Relaxed crystal structures

Ca6TiO8 (Fm-3m), relaxed in HSE06:
{"group": "Fm-3m", "cell": {"a": 9.419}, "sites": [["Ca", "24d", 0, 0.25, 0.25], ["Ti", "4a", 0, 0, 0], ["O", "8c", 0.25, 0.25, 0.25], ["O", "24e", 0.2122, 0, 0]]}

Ca2ZrO4 (Pbam), relaxed in HSE06:
{"group": "Pbam", "cell": {"a": 5.713, "b": 9.878, "c": 3.281}, "sites": [["Ca", "4g", 0.0661, 0.3197, 0], ["Zr", "2b", 0, 0, 0.5], ["O", "4g", 0.2283, 0.0436, 0], ["O", "4h", 0.1387, 0.8065, 0.5]]}

Li2CaO2 (P-3m1), relaxed in HSE06:
{"group": "P-3m1", "cell": {"a": 3.331, "c": 5.419}, "sites": [["Li", "2d", "1/3", "2/3", 0.3847], ["Ca", "1a", 0, 0, 0], ["O", "2d", "1/3", "2/3", 0.7433]]}

CaWO4 (I41/a), relaxed in HSE06:
{"group": "I4_1/a", "origin": 2, "cell": {"a": 5.263, "c": 11.404}, "sites": [["Ca", "4a", 0, 0.25, 0.125], ["W", "4b", 0, 0.25, 0.625], ["O", "16f", 0.1499, 0.0094, 0.7102]]}

CaMoO4 (I41/a), relaxed in HSE06:
{"group": "I4_1/a", "origin": 2, "cell": {"a": 5.241, "c": 11.451}, "sites": [["Ca", "4a", 0, 0.25, 0.125], ["Mo", "4b", 0, 0.25, 0.625], ["O", "16f", 0.146, 0.0085, 0.7087]]}

Ca3Al2O6 (I4/mmm), relaxed in HSE06:
{"group": "I4/mmm", "cell": {"a": 3.653, "c": 18.918}, "sites": [["Ca", "2a", 0, 0, 0], ["Ca", "4e", 0, 0, 0.1829], ["Al", "4e", 0, 0, 0.3972], ["O", "4e", 0, 0, 0.3031], ["O", "8g", 0, 0.5, 0.0832]]}

Ca3Al2O6 (R-3m), relaxed in HSE06:
{"group": "R-3m", "cell": {"a": 10.891, "c": 13.275}, "sites": [["Ca", "3a", 0, 0, 0], ["Ca", "6c", 0, 0, 0.2357], ["Ca", "9d", 0.5, 0, 0.5], ["Ca", "9e", 0.5, 0, 0], ["Al", "18h", 0.1549, 0.8451, 0.5668], ["O", "18g", 0.2634, 0, 0.5], ["O", "18h", 0.2449, 0.7551, 0.5479], ["O", "18h", 0.1104, 0.8896, 0.682]]}

Ca3Al2O6 (R-3), relaxed in HSE06:
{"group": "R-3", "cell": {"a": 10.831, "c": 13.399}, "sites": [["Ca", "3a", 0, 0, 0], ["Ca", "6c", 0, 0, 0.2349], ["Ca", "9d", 0.5, 0, 0.5], ["Ca", "9e", 0.5, 0, 0], ["Al", "18f", 0.0243, 0.4957, 0.2328], ["O", "18f", 0.0343, 0.7558, 0.4827], ["O", "18f", 0.0476, 0.8713, 0.1165], ["O", "18f", 0.1037, 0.8831, 0.6797]]}
